Relaxed crystal structures

ScSCl (F-43m), no spin, relaxed in r2SCAN+rVV10:
{"group": "F-43m", "cell": {"a": 10.476}, "sites": [["Sc", "16e", 0.6337, 0.6337, 0.6337], ["S", "16e", 0.8703, 0.8703, 0.8703], ["Cl", "16e", 0.3827, 0.3827, 0.3827]]}

ScAuSi (F-43m), relaxed in r2SCAN+rVV10:
{"group": "F-43m", "cell": {"a": 6.139}, "sites": [["Au", "4a", 0, 0, 0], ["Sc", "4c", 0.25, 0.25, 0.25], ["Si", "4d", 0.75, 0.75, 0.75]]}

ScRhSe (F-43m), relaxed in r2SCAN+rVV10:
{"group": "F-43m", "cell": {"a": 6.029}, "sites": [["Rh", "4a", 0, 0, 0], ["Sc", "4c", 0.25, 0.25, 0.25], ["Se", "4d", 0.75, 0.75, 0.75]]}

NaScRhAs (F-43m), relaxed in r2SCAN+rVV10:
{"group": "F-43m", "cell": {"a": 6.347}, "sites": [["Rh", "4a", 0, 0, 0], ["Na", "4b", 0.5, 0.5, 0.5], ["Sc", "4c", 0.25, 0.25, 0.25], ["As", "4d", 0.75, 0.75, 0.75]]}

ScAgGe (F-43m), relaxed in r2SCAN+rVV10:
{"group": "F-43m", "cell": {"a": 6.205}, "sites": [["Ag", "4a", 0, 0, 0], ["Sc", "4c", 0.25, 0.25, 0.25], ["Ge", "4d", 0.75, 0.75, 0.75]]}
